Relaxed structures from a DFT study of gaseous Si(tBu)Cl2; name: (tert-butyl)dichlorosilicon

They can include metastable forms and fragments. An ion may have rearranged or come apart. Learned potentials proposed many of the starting structures.

The neutral form of Si(tBu)Cl2 (4 C, 2 Cl, 9 H and 1 Si atoms, doublet), relaxed in ωB97X-D3(BJ):
16
pbc="F F F"
Si -1.524 -0.312 1.102
C -0.583 0.435 -1.422
C -0.051 -0.08 -0.075
C 0.926 0.937 0.537
C 0.641 -1.44 -0.26
H -1.095 1.404 -1.313
H 0.256 0.574 -2.125
H -1.29 -0.275 -1.88
H 0.451 1.919 0.685
H 1.315 0.594 1.508
H 1.786 1.075 -0.143
H -0.041 -2.19 -0.692
H 1.022 -1.835 0.694
H 1.499 -1.331 -0.947
Cl -2.463 1.497 1.4
Cl -0.848 -0.971 2.933

The cation of Si(tBu)Cl2 (4 C, 2 Cl, 9 H and 1 Si atoms, charge +1, singlet), relaxed in ωB97X-D3(BJ):
16
pbc="F F F"
Si -1.281 -0.049 1.265
C -0.609 0.462 -1.387
C 0 -0.04 -0.065
C 1.045 0.977 0.482
C 0.625 -1.44 -0.211
H -1.068 1.456 -1.286
H 0.202 0.543 -2.128
H -1.36 -0.236 -1.787
H 0.625 1.988 0.607
H 1.493 0.65 1.435
H 1.858 1.047 -0.258
H -0.099 -2.179 -0.586
H 1.051 -1.809 0.734
H 1.446 -1.373 -0.942
Cl -2.769 1.233 1.298
Cl -1.16 -1.23 2.83

The anion of Si(tBu)Cl2 (4 C, 2 Cl, 9 H and 1 Si atoms, charge -1, singlet), relaxed in ωB97X-D3(BJ):
16
pbc="F F F"
Si -1.69 -0.483 0.992
C -0.573 0.431 -1.416
C -0.079 -0.087 -0.058
C 0.891 0.923 0.556
C 0.637 -1.43 -0.264
H -1.078 1.405 -1.309
H 0.272 0.559 -2.124
H -1.294 -0.269 -1.877
H 0.401 1.897 0.714
H 1.259 0.575 1.534
H 1.767 1.081 -0.106
H -0.046 -2.19 -0.684
H 1.024 -1.823 0.691
H 1.492 -1.321 -0.962
Cl -2.297 1.609 1.386
Cl -0.685 -0.876 2.925

The neutral form of Si(tBu)Cl (4 C, 1 Cl, 9 H and 1 Si atoms, singlet), relaxed in ωB97X-D3(BJ):
15
pbc="F F F"
Si 1.105 -1.349 -1.158
C -0.074 1.091 -0.923
C 0.035 -0.197 -0.084
C -1.345 -0.871 0.014
C 0.586 0.104 1.312
H -0.364 0.885 -1.971
H -0.851 1.754 -0.504
H 0.878 1.643 -0.94
H -1.3 -1.807 0.595
H -2.07 -0.203 0.513
H -1.752 -1.119 -0.981
H 0.703 -0.815 1.91
H 1.566 0.601 1.262
H -0.105 0.768 1.863
Cl 2.99 -0.484 -0.908

The cation of Si(tBu)Cl (4 C, 1 Cl, 9 H and 1 Si atoms, charge +1, doublet), relaxed in ωB97X-D3(BJ):
15
pbc="F F F"
Si 1.632 -0.799 -0.9
C -0.11 1.301 -0.633
C -0.004 -0.134 -0.103
C -1.167 -1.026 -0.529
C 0.304 -0.214 1.4
H -0.229 1.341 -1.727
H -1.023 1.74 -0.192
H 0.739 1.932 -0.333
H -1.036 -2.068 -0.2
H -2.085 -0.64 -0.055
H -1.324 -1.013 -1.618
H 0.484 -1.245 1.743
H 1.148 0.426 1.698
H -0.593 0.15 1.931
Cl 3.264 0.247 -0.482

The anion of Si(tBu)Cl (4 C, 1 Cl, 9 H and 1 Si atoms, charge -1, doublet), relaxed in ωB97X-D3(BJ):
15
pbc="F F F"
Si 1.105 -1.305 1.356
C -0.891 0.745 0.819
C 0.19 -0.08 0.113
C 1.288 0.86 -0.404
C -0.431 -0.83 -1.071
H -0.467 1.312 1.666
H -1.364 1.472 0.124
H -1.682 0.092 1.222
H 2.087 0.297 -0.917
H 1.759 1.417 0.425
H 0.881 1.602 -1.122
H -1.207 -1.532 -0.727
H 0.331 -1.418 -1.612
H -0.898 -0.128 -1.795
Cl -0.701 -2.504 1.922
